Relaxed surfaces of Al2Se2Te (Cc)

Miller indices refer to the conventional cell with roughly a = 12.0 Å, b = 6.9 Å, c = 7.5 Å, beta = 121.0°. A slab's termination, or an adsorbate's site, needn't be the most stable one. Unless it was free, the lattice is the bulk crystal's, which may come from another functional.

A (110) slab (24 Al, 24 Se and 12 Te atoms), relaxed in r2SCAN+rVV10 with the first 26 atoms held:
60
Lattice="7.4212 0 0 1.3357 12.4924 0 0 0 30.8576" pbc="T T F"
Al 2.439 0.915 11.351
Al 6.818 7.161 11.351
Se 4.484 1.998 12.134
Se 1.442 8.244 12.134
Te 5.891 5.421 12.927
Te 2.848 11.667 12.927
Te 2.18 4.7 13.993
Te 6.559 10.946 13.993
Al 5.015 0.957 14.311
Al 1.972 7.204 14.311
Se 7.052 2.158 14.968
Se 4.01 8.404 14.968
Al 1.304 0.402 15.132
Al 5.683 6.648 15.132
Se 3.342 1.458 16.002
Se 7.72 7.704 16.002
Al 3.107 3.886 16.195
Al 7.486 10.132 16.195
Se 5.152 5.015 16.909
Se 2.109 11.261 16.909
Al 6.818 3.241 17.148
Al 3.775 9.487 17.148
Se 1.442 4.324 17.931
Se 5.82 10.57 17.931
Te 5.891 1.501 18.724
Te 2.848 7.747 18.724
Te 2.604 4.626 7.041
Te 6.982 10.872 7.041
Te 5.414 2.223 8.165
Te 2.371 8.469 8.165
Al 4.596 4.589 8.764
Al 1.553 10.835 8.764
Se 6.78 5.958 9.219
Se 3.737 12.204 9.219
Al 1.347 4.534 9.26
Al 5.725 10.78 9.26
Al 6.235 1.462 10.407
Al 3.192 7.708 10.407
Se 3.225 5.301 10.686
Se 7.603 11.547 10.686
Se 0.823 2.702 11.007
Se 5.202 8.948 11.007
Te 2.064 0.69 19.903
Te 6.443 6.936 19.903
Al 1.981 3.303 20.049
Al 6.359 9.55 20.049
Al 5.821 2.748 20.93
Al 2.778 8.994 20.93
Se 3.91 4.1 21.304
Se 8.289 10.347 21.304
Se 0.429 3.8 21.804
Se 4.808 10.046 21.804
Al 0.293 0.076 21.906
Al 4.671 6.322 21.906
Al 3.371 0.001 22.087
Al 7.75 6.247 22.087
Se 5.559 1.023 22.637
Se 2.516 7.27 22.637
Se 1.734 0.228 23.739
Se 6.113 6.475 23.739

A (201) slab (16 Al, 16 Se and 8 Te atoms), relaxed in r2SCAN+rVV10 with the first 16 atoms held:
40
Lattice="6.9982 0 0 -3.4991 11.6734 0 0 0 28.1786" pbc="T T F"
Se 0.617 0.086 11.79
Te 2.856 4.913 12.064
Al 3.003 0.402 12.346
Se 0.624 9.972 12.825
Al 0.575 5.496 12.976
Se -0.617 3.412 13.435
Te 4.143 8.24 13.709
Al 3.995 3.729 13.99
Se 2.875 1.625 14.47
Al -0.575 8.823 14.621
Se 0.617 6.738 15.079
Te 2.856 11.566 15.353
Al 3.003 7.055 15.635
Se 4.123 4.951 16.115
Al 4.075 0.476 16.266
Se -0.617 10.064 16.724
Te 0.82 6.507 7.118
Se 4.401 4.969 8.248
Al 2.904 6.641 8.471
Te -0.849 9.662 8.6
Al -0.408 5.296 9.074
Se 0.658 3.246 9.494
Al -2.784 10.201 10.06
Se 2.72 8.381 10.204
Te 4.175 1.421 10.337
Al 0.352 8.739 10.71
Al -0.581 2.284 11.198
Se -0.64 6.621 11.197
Te 0.5 3.443 17.13
Al -2.969 10.509 17.347
Se 2.878 8.285 17.722
Al 2.984 3.644 17.85
Se 4.07 1.6 18.391
Al 4.183 6.719 18.91
Al -0.492 1.863 19.057
Al 0.423 4.831 19.442
Te -0.441 7.265 19.398
Se -3.047 11.445 19.473
Se 2.939 4.947 19.89
Se -0.482 3.292 20.916

A (100) slab (12 Al, 12 Se and 6 Te atoms), relaxed in r2SCAN+rVV10 with the first 12 atoms held:
30
Lattice="6.9982 0 0 0 7.4212 0 0 0 29.7823" pbc="T T F"
Se 2.875 2.674 12.304
Se 4.123 6.385 12.304
Te 6.355 1.512 13.864
Te 0.644 5.223 13.864
Al 4.075 2.439 14.423
Al 2.924 6.15 14.423
Se 2.882 0.774 15.758
Se 4.116 4.484 15.758
Al 0.496 1.304 16.116
Al 6.503 5.015 16.116
Se 0.624 3.342 17.478
Se 6.374 7.052 17.478
Se 0.19 0.022 7.478
Te 2.858 4.657 8.608
Te 3.819 0.969 8.739
Al 0.625 5.83 9.156
Al 6.342 1.335 9.265
Se 6.391 3.782 10.17
Al 4.071 4.275 10.816
Al 2.827 0.589 11.018
Se 0.482 7.402 11.036
Te 3.162 6.436 18.821
Al 0.656 6.656 19.479
Al 6.606 2.907 19.636
Te 3.952 2.832 19.858
Al 3.028 0.608 20.943
Se 6.843 4.936 20.934
Al 4.367 5.26 20.893
Se 0.578 1.137 20.989
Se 3.773 6.641 22.686
